Relaxed structures from a DFT study of Al(CH2CHCH2)(C2H5) adsorbed on Al/Rh-terminated RhAl(110)

They can include metastable forms and reference structures, such as a clean host or a free molecule. Learned potentials proposed many of the starting structures, and made any amorphous part.

A slab (Al33C5H10Rh32), relaxed in rev-vdW-DF2 with the first 32 atoms held:
80
Lattice="10.3569 0 0 -3.4523 9.7646 0 0 0 25" pbc="T T F"
Rh 0.863 1.221 6
Al 3.452 1.221 6
Rh 6.042 1.221 6
Al 8.631 1.221 6
Al 0 3.662 6
Rh 2.589 3.662 6
Al 5.178 3.662 6
Rh 7.768 3.662 6
Rh -0.863 6.103 6
Al 1.726 6.103 6
Rh 4.315 6.103 6
Al 6.905 6.103 6
Al -1.726 8.544 6
Rh 0.863 8.544 6
Al 3.452 8.544 6
Rh 6.042 8.544 6
Al 0 0 8.114
Rh 2.589 0 8.114
Al 5.178 0 8.114
Rh 7.768 0 8.114
Rh -0.863 2.441 8.114
Al 1.726 2.441 8.114
Rh 4.315 2.441 8.114
Al 6.905 2.441 8.114
Al -1.726 4.882 8.114
Rh 0.863 4.882 8.114
Al 3.452 4.882 8.114
Rh 6.042 4.882 8.114
Rh -2.589 7.324 8.114
Al 0 7.324 8.114
Rh 2.589 7.324 8.114
Al 5.179 7.324 8.114
Rh 0.889 1.198 10.21
Rh 6.042 1.214 10.198
Al 8.631 1.228 10.238
Al -0.005 3.66 10.25
Rh 2.58 3.667 10.178
Al 5.184 3.672 10.233
Rh 7.769 3.66 10.181
Rh -0.86 6.101 10.184
Al 1.722 6.094 10.233
Rh 4.311 6.104 10.178
Al 6.903 6.097 10.243
Rh 6.043 8.549 10.183
Rh 0.842 8.568 10.223
Al 3.453 1.227 10.268
Al -1.726 8.541 10.267
Al 3.455 8.545 10.258
Rh 9.486 2.422 12.243
Rh 4.322 2.501 12.227
Rh 6.044 4.874 12.249
Rh 7.765 7.303 12.244
Rh 0.872 4.889 12.257
Rh 2.604 7.324 12.275
Rh 4.303 9.746 12.301
Rh 2.579 0.011 12.412
Al 1.712 2.467 12.377
Al 8.622 4.861 12.437
Al 0.033 7.305 12.386
Al 5.189 7.297 12.416
Al 6.858 9.755 12.417
Al 5.145 0.049 12.467
Al 6.916 2.435 12.47
Al 3.462 4.921 12.494
Al 3.139 8.701 14.333
C -0.1 9.33 14.521
C 2.209 0.396 14.571
H -0.28 8.268 14.744
C 4.749 0.022 14.818
H 4.81 1.125 14.846
H 2.341 1.44 14.873
H -2.196 9.72 14.878
H 5.227 6.572 15.53
H 6.052 8.136 15.531
H 1.547 9.439 15.843
C 5.288 7.538 16.058
C 3.936 8.257 16.09
H 3.193 7.646 16.637
H 4.019 9.205 16.655
H 5.677 7.33 17.068

A slab (Al33C5H10Rh32), relaxed in rev-vdW-DF2 with the first 32 atoms held:
80
Lattice="10.3569 0 0 -3.4523 9.7646 0 0 0 25" pbc="T T F"
Rh 0.863 1.221 6
Al 3.452 1.221 6
Rh 6.042 1.221 6
Al 8.631 1.221 6
Al 0 3.662 6
Rh 2.589 3.662 6
Al 5.178 3.662 6
Rh 7.768 3.662 6
Rh -0.863 6.103 6
Al 1.726 6.103 6
Rh 4.315 6.103 6
Al 6.905 6.103 6
Al -1.726 8.544 6
Rh 0.863 8.544 6
Al 3.452 8.544 6
Rh 6.042 8.544 6
Al 0 0 8.114
Rh 2.589 0 8.114
Al 5.178 0 8.114
Rh 7.768 0 8.114
Rh -0.863 2.441 8.114
Al 1.726 2.441 8.114
Rh 4.315 2.441 8.114
Al 6.905 2.441 8.114
Al -1.726 4.882 8.114
Rh 0.863 4.882 8.114
Al 3.452 4.882 8.114
Rh 6.042 4.882 8.114
Rh -2.589 7.324 8.114
Al 0 7.324 8.114
Rh 2.589 7.324 8.114
Al 5.179 7.324 8.114
Rh 0.899 1.196 10.209
Rh 5.999 1.244 10.201
Al 8.627 1.22 10.236
Rh 2.626 3.636 10.201
Al -0.005 3.673 10.239
Rh 7.762 3.663 10.18
Rh -0.88 6.118 10.184
Al 1.728 6.101 10.24
Rh 4.319 6.097 10.183
Al 6.892 6.083 10.236
Al 3.464 8.539 10.24
Rh 6.062 8.53 10.184
Rh 0.828 8.568 10.21
Al 3.449 1.221 10.298
Al 5.186 3.669 10.273
Al -1.718 8.552 10.275
Rh 7.766 0.009 12.234
Rh 9.483 2.458 12.243
Rh 0.87 4.881 12.235
Rh 2.607 7.317 12.249
Rh 6.059 4.899 12.266
Rh -2.58 7.331 12.292
Al 10.3 0.038 12.367
Rh 4.311 2.437 12.44
Al 6.936 2.447 12.389
Al 1.657 2.48 12.364
Al 3.443 4.9 12.406
Al 0.047 7.282 12.392
Al 1.792 9.716 12.351
Al -1.709 4.898 12.48
Al 5.189 7.343 12.482
Rh 2.608 0.037 12.565
Al -1.978 8.32 14.33
C 4.274 1.585 14.53
C 4.116 2.989 14.596
C 3.158 0.625 14.662
H 5.271 1.182 14.75
H 3.136 3.395 14.87
H 4.965 3.599 14.91
H 2.284 1.094 15.137
H 0.038 9.53 15.262
H 5.931 9.12 15.971
H 0.205 0.632 16.302
C -2.373 8.371 16.259
H 7.682 7.349 16.544
C 6.836 9.359 16.552
H -1.487 8.615 16.866
H 6.553 9.345 17.617

A slab (Al33C5H10Rh32), relaxed in rev-vdW-DF2 with the first 32 atoms held:
80
Lattice="10.3569 0 0 -3.4523 9.7646 0 0 0 25" pbc="T T F"
Rh 0.863 1.221 6
Al 3.452 1.221 6
Rh 6.042 1.221 6
Al 8.631 1.221 6
Al 0 3.662 6
Rh 2.589 3.662 6
Al 5.178 3.662 6
Rh 7.768 3.662 6
Rh -0.863 6.103 6
Al 1.726 6.103 6
Rh 4.315 6.103 6
Al 6.905 6.103 6
Al -1.726 8.544 6
Rh 0.863 8.544 6
Al 3.452 8.544 6
Rh 6.042 8.544 6
Al 0 0 8.114
Rh 2.589 0 8.114
Al 5.178 0 8.114
Rh 7.768 0 8.114
Rh -0.863 2.441 8.114
Al 1.726 2.441 8.114
Rh 4.315 2.441 8.114
Al 6.905 2.441 8.114
Al -1.726 4.882 8.114
Rh 0.863 4.882 8.114
Al 3.452 4.882 8.114
Rh 6.042 4.882 8.114
Rh -2.589 7.324 8.114
Al 0 7.324 8.114
Rh 2.589 7.324 8.114
Al 5.179 7.324 8.114
Rh 0.86 1.224 10.177
Al 3.444 1.211 10.233
Rh 6.048 1.223 10.2
Al 0.007 3.67 10.229
Rh 2.581 3.669 10.178
Rh 7.736 3.674 10.223
Rh -0.861 6.101 10.184
Rh 4.345 6.086 10.21
Al -1.721 8.548 10.244
Rh 0.865 8.543 10.181
Al 3.445 8.54 10.236
Rh 6.037 8.541 10.183
Al 8.63 1.217 10.257
Al 5.173 3.659 10.269
Al 1.726 6.109 10.25
Al 6.908 6.105 10.267
Rh 4.26 2.415 12.226
Rh -2.568 7.334 12.246
Rh 2.605 7.337 12.243
Rh 7.783 0.015 12.301
Rh -0.858 2.429 12.266
Rh 0.859 4.87 12.256
Rh -0.854 9.763 12.251
Al -1.698 4.859 12.384
Al 3.422 4.887 12.375
Rh 6.026 4.89 12.411
Al 0.017 7.337 12.44
Al 5.176 7.371 12.42
Al -3.422 9.762 12.422
Al 1.692 2.416 12.495
Al 6.848 2.455 12.482
Al 1.736 9.755 12.467
Al 8.393 1.444 14.318
C 6.705 4.299 14.516
C 5.546 5.107 14.572
H 7.651 4.813 14.741
H 5.709 2.408 14.826
C 6.731 2.826 14.79
H 4.603 4.638 14.872
H 5.651 6.149 14.886
H 7.156 2.68 15.806
H 9.913 0.158 15.895
C 9.193 0.977 16.065
H 0.342 2.572 16.115
H 8.408 0.559 16.722
C -0.463 2.163 16.747
H 9.198 2.994 16.952
H -0.013 1.879 17.712

A slab (Al33C5H10Rh32), relaxed in rev-vdW-DF2 with the first 32 atoms held:
80
Lattice="10.3569 0 0 -3.4523 9.7646 0 0 0 25" pbc="T T F"
Rh 0.863 1.221 6
Al 3.452 1.221 6
Rh 6.042 1.221 6
Al 8.631 1.221 6
Al 0 3.662 6
Rh 2.589 3.662 6
Al 5.178 3.662 6
Rh 7.768 3.662 6
Rh -0.863 6.103 6
Al 1.726 6.103 6
Rh 4.315 6.103 6
Al 6.905 6.103 6
Al -1.726 8.544 6
Rh 0.863 8.544 6
Al 3.452 8.544 6
Rh 6.042 8.544 6
Al 0 0 8.114
Rh 2.589 0 8.114
Al 5.178 0 8.114
Rh 7.768 0 8.114
Rh -0.863 2.441 8.114
Al 1.726 2.441 8.114
Rh 4.315 2.441 8.114
Al 6.905 2.441 8.114
Al -1.726 4.882 8.114
Rh 0.863 4.882 8.114
Al 3.452 4.882 8.114
Rh 6.042 4.882 8.114
Rh -2.589 7.324 8.114
Al 0 7.324 8.114
Rh 2.589 7.324 8.114
Al 5.179 7.324 8.114
Rh 0.872 1.21 10.187
Rh 6.041 1.229 10.184
Al 8.637 1.225 10.243
Al -0.006 3.659 10.246
Rh 2.597 3.66 10.191
Rh 7.763 3.663 10.183
Rh -0.866 6.105 10.186
Rh 4.286 6.12 10.205
Al -1.73 8.536 10.243
Rh 0.879 8.533 10.194
Rh 6.048 8.54 10.184
Al 3.453 1.224 10.259
Al 5.182 3.667 10.25
Al 1.722 6.102 10.275
Al 6.902 6.097 10.253
Al 3.46 8.547 10.262
Rh 7.801 0.015 12.245
Rh 9.482 2.437 12.25
Rh 2.606 0.007 12.3
Rh 4.302 2.411 12.322
Rh 0.848 4.874 12.251
Rh 6.025 4.871 12.255
Rh -2.581 7.33 12.263
Al 1.755 9.762 12.334
Al 1.696 2.44 12.396
Al 3.454 4.846 12.435
Al 8.614 4.867 12.428
Al -0.017 7.34 12.413
Rh 2.579 7.327 12.394
Al 5.206 7.32 12.374
Al 0.031 0.016 12.487
Al 6.892 2.446 12.479
Al 3.592 1.058 14.401
C 2.543 7.284 14.66
H 3.488 6.756 14.821
H 3.557 9.163 14.792
C 2.575 8.678 14.891
H 1.669 6.738 15.028
H 1.808 3.666 15.239
H 0.698 2.292 15.348
C 1.507 9.492 15.385
C 1.548 2.784 15.851
H 0.709 8.912 15.874
H 5.339 0.538 16.028
C 2.737 1.839 16.021
H 3.553 2.354 16.565
H 2.45 0.984 16.663
H 1.172 3.165 16.817

A slab (Al33C5H10Rh32), relaxed in rev-vdW-DF2 with the first 32 atoms held:
80
Lattice="10.3569 0 0 -3.4523 9.7646 0 0 0 25" pbc="T T F"
Rh 0.863 1.221 6
Al 3.452 1.221 6
Rh 6.042 1.221 6
Al 8.631 1.221 6
Al 0 3.662 6
Rh 2.589 3.662 6
Al 5.178 3.662 6
Rh 7.768 3.662 6
Rh -0.863 6.103 6
Al 1.726 6.103 6
Rh 4.315 6.103 6
Al 6.905 6.103 6
Al -1.726 8.544 6
Rh 0.863 8.544 6
Al 3.452 8.544 6
Rh 6.042 8.544 6
Al 0 0 8.114
Rh 2.589 0 8.114
Al 5.178 0 8.114
Rh 7.768 0 8.114
Rh -0.863 2.441 8.114
Al 1.726 2.441 8.114
Rh 4.315 2.441 8.114
Al 6.905 2.441 8.114
Al -1.726 4.882 8.114
Rh 0.863 4.882 8.114
Al 3.452 4.882 8.114
Rh 6.042 4.882 8.114
Rh -2.589 7.324 8.114
Al 0 7.324 8.114
Rh 2.589 7.324 8.114
Al 5.179 7.324 8.114
Rh 0.899 1.196 10.208
Rh 5.999 1.245 10.201
Al 8.626 1.221 10.236
Rh 2.626 3.636 10.201
Al -0.005 3.673 10.239
Rh 7.762 3.663 10.18
Rh -0.88 6.118 10.184
Al 1.728 6.101 10.24
Rh 4.319 6.097 10.183
Al 6.892 6.084 10.236
Al 3.464 8.539 10.24
Rh 6.062 8.53 10.184
Rh 0.828 8.568 10.209
Al 3.449 1.221 10.297
Al 5.186 3.67 10.273
Al -1.718 8.552 10.275
Rh 7.766 0.009 12.233
Rh 9.483 2.459 12.243
Rh 0.87 4.882 12.235
Rh 2.607 7.317 12.249
Rh 6.059 4.899 12.266
Rh -2.58 7.331 12.293
Al 10.299 0.039 12.364
Rh 4.311 2.438 12.439
Al 6.936 2.447 12.389
Al 1.657 2.481 12.364
Al 3.442 4.901 12.406
Al 0.046 7.283 12.394
Al 1.792 9.717 12.351
Al -1.709 4.899 12.481
Al 5.188 7.344 12.482
Rh 2.607 0.039 12.563
Al -1.986 8.33 14.33
C 4.277 1.583 14.529
C 4.119 2.987 14.596
C 3.159 0.624 14.66
H 5.274 1.179 14.748
H 3.139 3.393 14.871
H 4.968 3.597 14.91
H 2.287 1.094 15.137
H 0.039 9.527 15.259
H 5.916 9.173 15.939
H 0.199 0.679 16.256
C -2.397 8.409 16.254
C 6.82 9.413 16.522
H 7.645 7.394 16.552
H -1.513 8.653 16.865
H 6.53 9.421 17.585
